Relaxed surfaces of Y2Cu17 (R-3m)

Miller indices refer to the conventional cell with roughly a = 8.5 Å, c = 12.5 Å. A slab's termination, or an adsorbate's site, needn't be the most stable one. Unless it was free, the lattice is the bulk crystal's, which may come from another functional.

A (0001) slab (51 Cu and 6 Y atoms), relaxed in r2SCAN with the first 29 atoms held:
57
Lattice="8.448 0 0 -4.224 7.3162 0 0 0 26.5667" pbc="T T F"
Cu 0 0 6.631
Cu 0 2.42 7.233
Cu -2.129 6.106 7.233
Cu 2.129 6.106 7.233
Cu 4.224 0.024 7.269
Cu 2.133 3.646 7.269
Cu 6.315 3.646 7.269
Cu 2.065 1.192 7.496
Cu 6.383 1.192 7.496
Cu 4.224 4.932 7.496
Cu 0 4.877 8.007
Y 4.224 2.439 9.181
Cu -1.228 2.724 9.333
Cu 1.228 2.724 9.333
Cu -2.479 4.891 9.333
Cu 2.479 4.891 9.333
Cu -1.251 7.017 9.333
Cu 1.251 7.017 9.333
Y 0 0 9.384
Cu 0 4.877 10.523
Cu 2.116 1.222 11.224
Cu 6.332 1.222 11.224
Cu 4.224 4.873 11.224
Cu 4.224 0 11.376
Cu -2.112 3.658 11.376
Cu 2.112 3.658 11.376
Cu 0 2.444 11.528
Cu -2.108 6.094 11.528
Cu 2.108 6.094 11.528
Cu 4.224 2.439 12.206
Y 0 0 13.419
Cu 2.979 0.287 13.43
Cu 5.469 0.287 13.43
Cu 1.738 2.436 13.43
Cu 6.71 2.436 13.43
Cu 2.983 4.593 13.43
Cu 5.465 4.593 13.43
Y 0 4.877 13.538
Cu 4.224 2.439 14.62
Cu 0 2.446 15.322
Cu -2.106 6.093 15.322
Cu 2.106 6.093 15.322
Cu 2.102 1.214 15.492
Cu 6.346 1.214 15.492
Cu 4.224 4.889 15.492
Cu 4.224 0.001 15.652
Cu 2.113 3.657 15.652
Cu 6.335 3.657 15.652
Cu 0 0 16.62
Y 0 4.877 17.315
Cu -1.218 2.149 17.509
Cu 1.218 2.149 17.509
Y 4.224 2.439 17.489
Cu -2.972 5.187 17.509
Cu 2.972 5.187 17.509
Cu -1.754 7.296 17.509
Cu 1.754 7.296 17.509

A (0001) slab (51 Cu and 6 Y atoms), relaxed in r2SCAN with the first 28 atoms held:
57
Lattice="8.448 0 0 -4.224 7.3162 0 0 0 26.5667" pbc="T T F"
Cu -1.217 2.149 6.559
Cu 1.217 2.149 6.559
Y 4.224 2.439 6.574
Cu -2.972 5.188 6.559
Cu 2.972 5.188 6.559
Cu -1.754 7.296 6.559
Cu 1.754 7.296 6.559
Y 0 4.877 6.756
Cu 0 0 7.463
Cu 4.224 0 8.411
Cu -2.112 3.658 8.411
Cu 2.112 3.658 8.411
Cu 2.101 1.213 8.574
Cu 6.347 1.213 8.574
Cu 4.224 4.89 8.574
Cu 0 2.439 8.749
Cu -2.111 6.096 8.749
Cu 2.111 6.096 8.749
Cu 4.224 2.439 9.434
Y 0 4.877 10.523
Cu 2.981 0.285 10.63
Cu 5.467 0.285 10.63
Cu 1.738 2.439 10.63
Cu 6.71 2.439 10.63
Cu 2.981 4.592 10.63
Cu 5.467 4.592 10.63
Y 0 0 10.737
Cu 4.224 2.439 11.838
Cu 0 2.445 12.53
Cu -2.107 6.094 12.53
Cu 2.107 6.094 12.53
Cu -2.11 3.659 12.686
Cu 2.11 3.659 12.686
Cu 0 7.313 12.686
Cu 2.118 1.223 12.841
Cu 6.33 1.223 12.841
Cu 4.224 4.871 12.841
Cu 0 4.877 13.617
Y 0 0 14.683
Cu -1.228 2.723 14.732
Cu 1.228 2.723 14.732
Cu -2.479 4.891 14.732
Cu 2.479 4.891 14.732
Cu -1.252 7.018 14.732
Cu 1.252 7.018 14.732
Y 4.224 2.439 14.887
Cu 0 4.877 16.102
Cu 2.064 1.192 16.568
Cu 6.384 1.192 16.568
Cu 4.224 4.933 16.568
Cu 4.224 0.026 16.798
Cu 0 2.42 16.835
Cu 2.135 3.645 16.798
Cu 6.313 3.645 16.798
Cu -2.129 6.106 16.835
Cu 2.129 6.106 16.835
Cu 0 0 17.435

A (0001) slab with H2O added as an adsorbate (51 Cu, 2 H, 1 O and 6 Y atoms), relaxed in r2SCAN with the first 29 atoms held:
60
Lattice="8.448 0 0 -4.224 7.3162 0 0 0 26.5667" pbc="T T F"
Cu 0 0 6.631
Cu 0 2.42 7.233
Cu -2.129 6.106 7.233
Cu 2.129 6.106 7.233
Cu 4.224 0.024 7.269
Cu 2.133 3.646 7.269
Cu 6.315 3.646 7.269
Cu 2.065 1.192 7.496
Cu 6.383 1.192 7.496
Cu 4.224 4.932 7.496
Cu 0 4.877 8.007
Y 4.224 2.439 9.181
Cu -1.228 2.724 9.333
Cu 1.228 2.724 9.333
Cu -2.479 4.891 9.333
Cu 2.479 4.891 9.333
Cu -1.251 7.017 9.333
Cu 1.251 7.017 9.333
Y 0 0 9.384
Cu 0 4.877 10.523
Cu 2.116 1.222 11.224
Cu 6.332 1.222 11.224
Cu 4.224 4.873 11.224
Cu 4.224 0 11.376
Cu -2.112 3.658 11.376
Cu 2.112 3.658 11.376
Cu 0 2.444 11.528
Cu -2.108 6.094 11.528
Cu 2.108 6.094 11.528
Cu 4.223 2.439 12.21
Y 0 0.001 13.4
Cu 2.982 0.292 13.426
Cu 5.464 0.295 13.427
Cu 1.745 2.437 13.425
Cu 6.7 2.437 13.427
Cu 2.986 4.587 13.425
Cu 5.463 4.588 13.426
Y -0.001 4.878 13.537
Cu 4.224 2.439 14.63
Cu -0.002 2.448 15.3
Cu -2.107 6.094 15.307
Cu 2.104 6.094 15.3
Cu 2.107 1.217 15.484
Cu 6.345 1.215 15.488
Cu 4.224 4.884 15.484
Cu 4.223 0.014 15.65
Cu 6.324 3.652 15.65
Cu 2.125 3.651 15.651
Cu 8.446 0.001 16.586
Y -0.002 4.879 17.279
Cu 1.196 2.138 17.488
Cu -1.218 2.15 17.499
Cu -2.976 5.196 17.497
Cu 2.971 5.212 17.488
Cu -1.764 7.297 17.498
Cu 1.753 7.296 17.499
Y 4.23 2.436 17.592
H 2.685 2.429 19.913
O 3.584 2.797 19.868
H 3.46 3.76 19.936

A (0001) slab with H2O added as an adsorbate (51 Cu, 2 H, 1 O and 6 Y atoms), relaxed in r2SCAN with the first 28 atoms held:
60
Lattice="8.448 0 0 -4.224 7.3162 0 0 0 26.5667" pbc="T T F"
Cu -1.217 2.149 6.559
Cu 1.217 2.149 6.559
Y 4.224 2.439 6.574
Cu -2.972 5.188 6.559
Cu 2.972 5.188 6.559
Cu -1.754 7.296 6.559
Cu 1.754 7.296 6.559
Y 0 4.877 6.756
Cu 0 0 7.463
Cu 4.224 0 8.411
Cu -2.112 3.658 8.411
Cu 2.112 3.658 8.411
Cu 2.101 1.213 8.574
Cu 6.347 1.213 8.574
Cu 4.224 4.89 8.574
Cu 0 2.439 8.749
Cu -2.111 6.096 8.749
Cu 2.111 6.096 8.749
Cu 4.224 2.439 9.434
Y 0 4.877 10.523
Cu 2.981 0.285 10.63
Cu 5.467 0.285 10.63
Cu 1.738 2.439 10.63
Cu 6.71 2.439 10.63
Cu 2.981 4.592 10.63
Cu 5.467 4.592 10.63
Y 0 0 10.737
Cu 4.224 2.439 11.838
Cu 0.005 2.447 12.532
Cu -2.109 6.095 12.512
Cu 2.107 6.088 12.53
Cu -2.107 3.66 12.68
Cu 2.107 3.661 12.688
Cu 0.001 7.312 12.68
Cu 2.12 1.226 12.844
Cu 6.33 1.223 12.83
Cu 4.222 4.868 12.844
Cu -0.003 4.879 13.592
Y 8.441 0.004 14.651
Cu -1.228 2.722 14.721
Cu -2.46 4.893 14.717
Cu -1.244 7.001 14.717
Cu 1.253 7.02 14.721
Cu 1.231 2.752 14.762
Cu 2.456 4.876 14.76
Y 4.22 2.441 14.863
Cu 0.017 4.869 16.081
Cu 2.043 1.167 16.511
Cu 4.236 4.967 16.507
Cu 6.36 1.207 16.57
Cu 4.217 0.037 16.784
Cu -0.017 2.411 16.822
Cu 6.304 3.648 16.783
Cu -2.112 6.098 16.834
Cu 2.128 6.128 16.821
Cu 2.153 3.636 16.889
Cu 0.001 0 17.41
H 3.096 2.328 18.865
O 2.838 3.261 18.918
H 3.678 3.74 18.957

A (0001) slab with NH3 added as an adsorbate (51 Cu, 3 H, 1 N and 6 Y atoms), relaxed in r2SCAN with the first 29 atoms held:
61
Lattice="8.448 0 0 -4.224 7.3162 0 0 0 26.5667" pbc="T T F"
Cu 0 0 6.631
Cu 0 2.42 7.233
Cu -2.129 6.106 7.233
Cu 2.129 6.106 7.233
Cu 4.224 0.024 7.269
Cu 2.133 3.646 7.269
Cu 6.315 3.646 7.269
Cu 2.065 1.192 7.496
Cu 6.383 1.192 7.496
Cu 4.224 4.932 7.496
Cu 0 4.877 8.007
Y 4.224 2.439 9.181
Cu -1.228 2.724 9.333
Cu 1.228 2.724 9.333
Cu -2.479 4.891 9.333
Cu 2.479 4.891 9.333
Cu -1.251 7.017 9.333
Cu 1.251 7.017 9.333
Y 0 0 9.384
Cu 0 4.877 10.523
Cu 2.116 1.222 11.224
Cu 6.332 1.222 11.224
Cu 4.224 4.873 11.224
Cu 4.224 0 11.376
Cu -2.112 3.658 11.376
Cu 2.112 3.658 11.376
Cu 0 2.444 11.528
Cu -2.108 6.094 11.528
Cu 2.108 6.094 11.528
Cu 4.224 2.439 12.205
Y 0 0 13.398
Cu 2.983 0.293 13.426
Cu 5.465 0.293 13.426
Cu 1.746 2.436 13.426
Cu 6.703 2.436 13.426
Cu 2.987 4.586 13.426
Cu 5.461 4.586 13.426
Y 0 4.877 13.537
Cu 4.224 2.438 14.621
Cu 0 2.444 15.303
Cu -2.106 6.093 15.304
Cu 2.107 6.094 15.304
Cu 2.104 1.214 15.487
Cu 6.344 1.214 15.487
Cu 4.224 4.886 15.487
Cu 4.224 0.012 15.646
Cu 2.123 3.652 15.646
Cu 6.326 3.652 15.646
Cu 0 0 16.592
Y 0 4.877 17.273
Cu -1.21 2.147 17.498
Cu 1.211 2.148 17.498
Cu -2.969 5.194 17.499
Cu 2.97 5.193 17.499
Cu -1.758 7.291 17.499
Cu 1.759 7.291 17.499
Y 4.225 2.439 17.576
N 4.218 2.422 20.044
H 3.395 1.94 20.393
H 5.039 1.946 20.406
H 4.211 3.367 20.416

A (0001) slab with NH3 added as an adsorbate (51 Cu, 3 H, 1 N and 6 Y atoms), relaxed in r2SCAN with the first 28 atoms held:
61
Lattice="8.448 0 0 -4.224 7.3162 0 0 0 26.5667" pbc="T T F"
Cu -1.217 2.149 6.559
Cu 1.217 2.149 6.559
Y 4.224 2.439 6.574
Cu -2.972 5.188 6.559
Cu 2.972 5.188 6.559
Cu -1.754 7.296 6.559
Cu 1.754 7.296 6.559
Y 0 4.877 6.756
Cu 0 0 7.463
Cu 4.224 0 8.411
Cu -2.112 3.658 8.411
Cu 2.112 3.658 8.411
Cu 2.101 1.213 8.574
Cu 6.347 1.213 8.574
Cu 4.224 4.89 8.574
Cu 0 2.439 8.749
Cu -2.111 6.096 8.749
Cu 2.111 6.096 8.749
Cu 4.224 2.439 9.434
Y 0 4.877 10.523
Cu 2.981 0.285 10.63
Cu 5.467 0.285 10.63
Cu 1.738 2.439 10.63
Cu 6.71 2.439 10.63
Cu 2.981 4.592 10.63
Cu 5.467 4.592 10.63
Y 0 0 10.737
Cu 4.224 2.439 11.838
Cu -0.004 2.448 12.532
Cu -2.106 6.089 12.533
Cu 2.11 6.096 12.513
Cu -2.106 3.662 12.687
Cu 2.109 3.661 12.68
Cu 0.001 7.312 12.68
Cu 2.119 1.224 12.83
Cu 6.331 1.227 12.842
Cu 4.228 4.869 12.842
Cu 0.005 4.88 13.592
Y 0.008 0.004 14.654
Cu 1.232 2.722 14.718
Cu 2.467 4.895 14.716
Cu -1.25 7.023 14.718
Cu 1.248 7.005 14.717
Cu -1.23 2.758 14.766
Cu -2.451 4.871 14.766
Y 4.236 2.445 14.86
Cu -0.006 4.873 16.08
Cu 6.411 1.167 16.515
Cu 4.217 4.967 16.515
Cu 2.099 1.212 16.574
Cu 4.236 0.032 16.782
Cu 0.031 2.407 16.816
Cu 2.146 3.652 16.782
Cu -2.123 6.138 16.815
Cu 2.118 6.1 16.836
Cu 6.31 3.642 16.918
Cu 0.008 0.003 17.412
N 5.893 3.397 18.929
H 4.911 3.148 19.001
H 6.437 2.645 19.338
H -2.403 4.24 19.471
